Relaxed structures from a DFT study of the reaction MoO2Cl2* → MoO2Cl* + Cl* on Mo(321) precovered with 10.8 H per nm²

They can include metastable forms and reference structures, such as a clean host or a free molecule. Learned potentials proposed many of the starting structures, and made any amorphous part.

A slab (H12Mo66), relaxed in rev-vdW-DF2 with the first 30 atoms held:
78
Lattice="9.9571 0 0 -1.9914 11.1768 0 0 0 22.5" pbc="T T F"
Mo 0 0 6
Mo 7.966 1.863 6
Mo 5.974 3.726 6
Mo 3.983 5.588 6
Mo 1.991 7.451 6
Mo 0 9.314 6
Mo 2.987 0.532 6.841
Mo 0.996 2.395 6.841
Mo 8.961 4.258 6.841
Mo 6.97 6.121 6.841
Mo 4.978 7.983 6.841
Mo 2.987 9.846 6.841
Mo 5.974 1.065 7.683
Mo 3.983 2.927 7.683
Mo 1.991 4.79 7.683
Mo 0 6.653 7.683
Mo 7.966 8.516 7.683
Mo 5.974 10.379 7.683
Mo 8.961 1.597 8.525
Mo 6.97 3.46 8.525
Mo 4.978 5.322 8.525
Mo 2.987 7.185 8.525
Mo 0.996 9.048 8.525
Mo -0.996 10.911 8.525
Mo 3.983 0.266 9.366
Mo 1.991 2.129 9.366
Mo 0 3.992 9.366
Mo 7.966 5.854 9.366
Mo 5.974 7.717 9.366
Mo 3.983 9.58 9.366
Mo 6.996 0.801 10.235
Mo 5.014 2.657 10.228
Mo 3.015 4.523 10.211
Mo 1.01 6.388 10.204
Mo -0.987 8.25 10.212
Mo 6.984 10.118 10.221
Mo 2.018 8.759 11.046
Mo 0.041 1.308 11.071
Mo 8.011 3.164 11.071
Mo 6.019 5.041 11.067
Mo 4.012 6.901 11.05
Mo 0.04 10.629 11.062
Mo 3.019 1.863 11.899
Mo 1.026 3.714 11.89
Mo -0.963 5.581 11.911
Mo 6.984 7.452 11.871
Mo 4.985 9.305 11.867
Mo 3.016 11.163 11.919
Mo 1.997 6.062 12.745
Mo 7.974 0.486 12.802
Mo 5.982 2.387 12.806
Mo 4.001 4.226 12.761
Mo 0.006 7.941 12.753
Mo 7.969 9.784 12.771
Mo 0.994 1.046 13.539
Mo 8.994 2.967 13.541
Mo 6.981 4.878 13.481
Mo 4.97 6.64 13.457
Mo 2.969 8.451 13.485
Mo 0.961 10.348 13.533
Mo 1.93 3.448 14.244
H 9.159 1.229 14.304
Mo 3.873 1.581 14.269
H 7.184 3.139 14.264
Mo -0.052 5.353 14.281
Mo 7.909 7.166 14.33
H 1.124 8.578 14.273
Mo 5.929 8.954 14.291
H -0.885 10.475 14.321
Mo 3.892 10.843 14.311
H 5.751 1.577 14.645
H 5.723 10.882 14.729
H 4.066 9.1 15.076
H 2.08 10.998 15.09
H 2.144 1.782 15.169
H 0.193 3.69 15.193
H -0.848 6.432 15.614
H 6.97 8.132 15.653
